Relaxed structures from a DFT study of a free-standing (100) film of 6 cation layers cut from polar orthorhombic (Pca21) Hf0.5Zr0.5O2; polar axis c, Hf and Zr in alternate planes, bare

They can include metastable forms, forms that only their symmetry keeps from distorting, and reference structures, such as a clean host or a free molecule. Many lattices were held, and may come from another functional. Learned potentials proposed many of the starting structures, and made any amorphous part.

A film (6 Hf, 24 O and 6 Zr atoms), relaxed in r2SCAN+rVV10:
36
Lattice="5.0387 0 0 0 5.0614 0 0 0 29.3" pbc="T T F"
O 2.492 2.448 7.013
O 5.035 0.103 7.172
Zr 1.293 3.758 7.909
Hf 3.736 1.28 8.128
O 4.841 2.822 8.793
O 2.416 5.018 9.051
O 2.434 2.479 9.614
O 4.81 0.376 9.895
Zr 3.744 3.759 10.537
Hf 1.342 1.231 10.827
O 0.323 2.942 11.422
O 2.685 5.023 11.821
O 2.692 2.477 12.197
O 0.304 0.439 12.562
Zr 1.339 3.741 13.176
Hf 3.711 1.207 13.481
O 4.729 2.957 14.048
O 2.367 5.012 14.496
O 2.37 2.462 14.82
O 4.757 0.432 15.202
Zr 3.732 3.731 15.814
Hf 1.36 1.183 16.119
O 0.328 2.925 16.694
O 2.7 4.995 17.116
O 2.685 2.439 17.498
O 0.296 0.375 17.824
Zr 1.322 3.722 18.472
Hf 3.729 1.166 18.751
O 4.82 2.804 19.38
O 2.413 4.978 19.695
O 2.45 2.414 20.256
O 4.851 0.208 20.453
Zr 3.768 3.731 21.208
Hf 1.326 1.131 21.32
O 0.067 2.538 22.098
O 2.508 4.936 22.287
